Relaxed surfaces of RbHf3TiN5 (P21/m)

Miller indices refer to the conventional cell with roughly a = 5.6 Å, b = 3.2 Å, c = 14.5 Å, beta = 97.3°. A slab's termination, or an adsorbate's site, needn't be the most stable one. Unless it was free, the lattice is the bulk crystal's, which may come from another functional.

A (001) slab (6 Hf, 10 N, 2 Rb and 2 Ti atoms), relaxed in r2SCAN:
20
Lattice="3.2083 0 0 0 5.5637 0 0 0 30.2718" pbc="T T F"
Rb 2.406 4.042 8.06
N 0.802 5.059 10.214
N 2.406 2.337 10.273
Hf 2.406 0.466 11.105
Hf 0.802 3.213 11.244
N 0.802 1.381 12.65
N 2.406 4.185 12.654
Hf 0.802 5.133 13.866
Ti 2.406 2.273 13.982
N 2.406 0.47 15.148
N 0.802 3.219 15.124
Ti 0.802 1.417 16.29
Hf 2.406 4.12 16.405
N 2.406 2.308 17.622
N 0.802 5.068 17.618
Hf 2.406 0.477 19.028
Hf 0.802 3.223 19.167
N 0.802 1.352 19.998
N 2.406 4.194 20.058
Rb 0.802 5.211 22.212

A (112) slab (30 Hf, 50 N, 10 Rb and 10 Ti atoms), relaxed in r2SCAN with the first 34 atoms held:
100
Lattice="6.4225 0 0 1.5815 15.8018 0 0 0 28.5914" pbc="T T F"
Hf 3.999 12.593 12.096
Hf 7.192 12.648 12.109
N 5.598 10.938 12.361
N 2.38 10.951 12.362
Ti 4.028 9.314 12.667
Hf 7.181 9.426 12.68
N 2.407 7.911 13.04
N 5.597 7.891 13.017
Hf 0.823 6.376 13.377
Ti 3.976 6.487 13.391
N 2.406 4.864 13.697
N 5.624 4.851 13.696
Hf 0.812 3.154 13.949
Hf 4.005 3.209 13.962
N 3.988 12.756 14.193
N 7.206 12.761 14.2
Rb 2.391 15.214 14.291
Rb 5.592 15.247 14.3
N 2.413 1.903 14.398
N 5.618 1.898 14.391
Hf 2.396 11.451 14.629
Hf 5.59 11.505 14.643
N 3.995 9.796 14.894
N 7.199 9.808 14.896
Ti 2.425 8.172 15.2
Hf 5.578 8.283 15.214
N 3.994 6.748 15.551
N 0.805 6.769 15.574
Hf 5.643 5.234 15.911
Ti 2.374 5.345 15.925
N 0.804 3.721 16.231
N 4.022 3.709 16.229
Hf 5.632 2.012 16.483
Hf 2.403 2.066 16.496
Rb 4.015 0.088 6.94
N 2.286 9.784 8.155
Hf 3.979 8.606 8.471
Rb 0.807 1.88 8.558
Ti 0.871 8.594 8.593
N 2.418 7.092 8.723
N 5.62 7.108 8.653
N 4.007 14.801 8.901
N 7.18 14.811 8.912
Hf 4.035 5.524 9.073
Hf 0.776 5.606 9.092
N 2.39 4.245 9.28
N 5.642 4.234 9.3
Hf 2.381 13.762 9.474
Hf 5.596 13.684 9.559
N 4.063 11.937 9.934
N 7.116 11.95 9.944
Hf 2.366 10.626 10.091
Ti 5.58 10.609 10.27
N 4.025 9.032 10.522
N 7.189 9.018 10.527
Hf 2.45 7.512 10.929
Ti 5.571 7.573 10.92
N 4.021 5.961 11.141
N 0.803 5.968 11.156
Rb 2.433 0.617 11.39
Rb 5.591 0.642 11.384
Hf 2.416 4.215 11.38
Hf 5.611 4.244 11.411
N 2.388 13.885 11.555
N 5.589 13.911 11.611
N 0.802 3.016 11.848
N 4.016 3.037 11.877
N 2.385 11.622 16.714
N 5.599 11.643 16.743
N 0.813 0.748 16.98
N 4.013 0.774 17.037
Hf 3.986 10.445 17.212
Hf 7.212 10.415 17.18
Rb 3.968 14.042 17.201
Rb 7.233 14.017 17.207
N 5.599 8.691 17.435
N 2.38 8.699 17.451
Ti 0.83 7.087 17.671
Hf 3.951 7.147 17.662
N 2.377 5.627 18.069
N 5.635 5.642 18.065
Ti 0.822 4.05 18.322
Hf 4.035 4.033 18.5
N 5.708 2.71 18.647
N 2.338 2.722 18.657
Hf 0.805 0.975 19.032
Hf 4.02 0.897 19.117
N 4.012 10.415 19.312
N 7.182 10.425 19.291
Hf 2.366 9.135 19.518
Hf 5.625 9.054 19.5
N 3.976 15.66 19.69
N 7.225 15.651 19.679
N 0.782 7.552 19.939
N 3.983 7.567 19.868
Ti 5.53 6.065 19.999
Rb 5.594 12.779 20.033
Hf 2.423 6.054 20.121
N 4.115 4.876 20.436
Rb 2.387 14.572 21.652

A (10-2) slab (18 Hf, 30 N, 6 Rb and 6 Ti atoms), relaxed in r2SCAN:
60
Lattice="3.2083 0 0 0 17.121 0 0 0 28.5177" pbc="T T F"
Rb 0.802 13.42 7.622
N 2.406 10.801 7.879
Hf 0.802 9.598 8.193
N 2.406 7.723 8.345
N 2.406 4.716 8.575
Hf 0.802 6.237 8.576
N 2.406 1.777 8.711
N 2.406 15.944 8.733
Hf 0.802 0.187 8.758
Ti 0.802 3.297 8.876
N 0.802 9.454 10.275
Rb 2.406 11.947 10.488
N 0.802 6.392 10.638
Hf 2.406 8.152 10.598
Ti 2.406 4.75 10.755
N 0.802 0.187 10.868
N 0.802 3.326 10.903
Hf 2.406 15.583 10.85
Hf 2.406 1.795 10.961
N 0.802 14.293 11.088
N 2.406 7.927 12.681
Hf 0.802 6.594 12.936
N 2.406 4.913 13.024
Rb 0.802 10.403 13.042
Hf 0.802 3.338 13.105
Ti 0.802 0.309 13.249
N 2.406 1.769 13.176
Hf 0.802 14.092 13.188
N 2.406 15.824 13.177
N 2.406 12.783 13.461
N 0.802 6.424 15.057
N 0.802 0.317 15.342
Ti 2.406 1.777 15.269
N 0.802 3.383 15.341
Hf 2.406 5.116 15.33
Hf 2.406 15.87 15.412
Rb 2.406 8.804 15.475
N 0.802 14.295 15.494
Hf 2.406 12.614 15.582
N 0.802 11.28 15.837
N 2.406 4.914 17.429
Hf 0.802 0.291 17.557
N 2.406 1.899 17.649
N 2.406 15.881 17.615
Hf 0.802 3.624 17.667
Ti 0.802 14.458 17.762
Hf 0.802 11.056 17.92
N 2.406 12.816 17.88
Rb 0.802 7.261 18.03
N 2.406 9.754 18.242
Ti 2.406 15.911 19.642
N 0.802 0.309 19.806
Hf 2.406 1.899 19.76
N 0.802 3.263 19.785
Hf 2.406 12.971 19.941
N 0.802 14.492 19.943
N 0.802 11.484 20.173
Hf 2.406 9.609 20.325
N 0.802 8.407 20.639
Rb 2.406 5.788 20.895

A (112) slab (30 Hf, 50 N, 10 Rb and 10 Ti atoms), relaxed in r2SCAN with the first 34 atoms held:
100
Lattice="6.4225 0 0 1.5815 15.8018 0 0 0 28.2313" pbc="T T F"
N 3.982 12.093 12.002
N 7.2 12.081 12.001
Ti 5.63 10.457 12.307
Hf 2.361 10.568 12.32
N 7.199 9.033 12.657
N 4.01 9.053 12.68
Hf 2.426 7.519 13.017
Ti 5.579 7.63 13.031
N 0.805 5.993 13.336
N 4.009 6.006 13.337
Hf 2.414 4.297 13.589
Hf 5.608 4.351 13.602
N 2.386 13.904 13.84
N 5.591 13.898 13.833
Rb 2.412 0.555 13.931
Rb 5.614 0.588 13.94
N 0.798 3.041 14.031
N 4.016 3.046 14.038
Hf 3.999 12.593 14.269
Hf 7.192 12.648 14.282
N 5.598 10.938 14.534
N 2.38 10.951 14.536
Ti 4.028 9.314 14.84
Hf 7.181 9.426 14.854
N 2.407 7.911 15.214
N 5.597 7.891 15.191
Hf 0.823 6.376 15.551
Ti 3.976 6.487 15.565
N 2.406 4.864 15.871
N 5.624 4.851 15.869
Hf 0.812 3.154 16.123
Hf 4.005 3.209 16.136
N 3.988 12.756 16.367
N 7.206 12.761 16.374
Rb 5.617 1.142 6.495
Rb 2.402 3.055 8.158
Hf 5.642 9.741 8.161
N 4.01 8.327 8.299
N 7.227 8.312 8.301
Ti 2.361 9.675 8.298
N 4.032 0.141 8.518
N 0.779 0.153 8.53
Hf 5.63 6.697 8.715
Hf 2.396 6.761 8.735
N 0.82 5.42 8.924
N 3.995 5.426 8.912
Hf 3.984 14.915 9.107
Hf 7.2 14.837 9.187
N 2.338 13.118 9.59
N 5.644 13.108 9.587
Hf 3.984 11.794 9.839
Ti 7.178 11.743 9.919
N 2.367 10.189 10.2
N 5.635 10.204 10.22
Hf 4.047 8.689 10.545
Ti 7.19 8.74 10.526
N 2.405 7.117 10.805
N 5.621 7.114 10.784
Rb 0.771 1.823 11.001
Rb 4.039 1.803 10.997
Hf 0.791 5.412 11.047
Hf 4.02 5.381 11.028
N 3.993 15.083 11.205
N 7.194 15.089 11.245
N 2.405 4.176 11.479
N 5.619 4.196 11.512
Hf 5.593 13.816 11.747
Hf 2.384 13.856 11.747
N 2.416 1.887 16.617
N 5.615 1.906 16.662
Hf 2.394 11.547 16.83
Rb 2.413 15.15 16.827
Rb 5.573 15.176 16.831
Hf 5.589 11.584 16.853
N 3.982 9.841 17.105
N 7.21 9.827 17.083
Ti 2.449 8.26 17.284
Hf 5.552 8.309 17.303
N 0.815 6.787 17.704
N 3.981 6.777 17.716
Hf 5.62 5.156 18.147
Ti 2.401 5.159 18.181
N 0.852 3.815 18.295
N 3.952 3.834 18.306
Hf 5.628 2.017 18.742
Hf 2.41 2.081 18.669
N 2.365 11.577 18.934
N 5.621 11.581 18.955
Hf 7.22 10.194 19.152
Hf 3.984 10.302 19.182
N 0.824 0.953 19.299
N 4 0.967 19.312
N 5.59 8.754 19.496
N 2.389 8.734 19.587
Ti 0.817 7.11 19.666
Rb 7.212 13.927 19.663
Hf 3.982 7.179 19.774
N 2.319 5.925 19.915
N 5.709 6.031 20.031
Rb 3.996 15.616 21.235
